Computed properties of Li2ZnTaO4 (P-6m2)

This crystal was modelled from Li2ZnVO4 (P-6m2; itself a randomly generated crystal) by replacing V by Ta.

PBE: plane-wave DFT (VASP), gave the structure
PET-OMat-S: machine-learned potential, relaxed for itself
WC: plane-wave DFT with the Wu-Cohen GGA (Quantum ESPRESSO), relaxed for itself

Computing times, on virtual CPUs of a shared server
Method | k-points | One run
PBE (VASP) | 13×13×5 | not given
WC (Quantum ESPRESSO) | 13×13×5 | 1.9 min on 8 CPUs
r2SCAN (VASP) | 13×13×5 | not given
PET-OMat-S | n/a | under 1 s on 1 CPU
One run is the wall time to compute the 8-atom cell from scratch, at fixed geometry with those k-points, plus any analysis of its bands, orbitals and charges, which differs between methods.

The density of states is a broadened average over interpolated bands, and can be 20% or more from the value at the Fermi level itself.

The crystal is hexagonal (P-6m2). Its primitive cell in POSCAR format:
Li2ZnTaO4
1.0
3.504 0 0
-1.752 3.0345 0
0 0 8.5445
Li O Ta Zn
2 4 1 1
Direct
0.3333 0.6667 0.2273
0.3333 0.6667 0.7727
0.3333 0.6667 0
0 0 0.2731
0.3333 0.6667 0.5
0 0 0.7269
0 0 0.5
0 0 0

At 0 K, PET-OMat-S finds no imaginary vibration in a supercell of 32 atoms.

Property | Method and value
Formation energy (eV/atom) | PBE gives −2.049
Volume per atom (Å³) | PBE gives 11.36, PET-OMat-S gives 11.38, WC gives 10.98
Bulk modulus (GPa) | PET-OMat-S gives 119
Density of states at E_F (states/eV per atom) | PBE gives 0.08, WC gives 0.08

It has no band gap in PBE.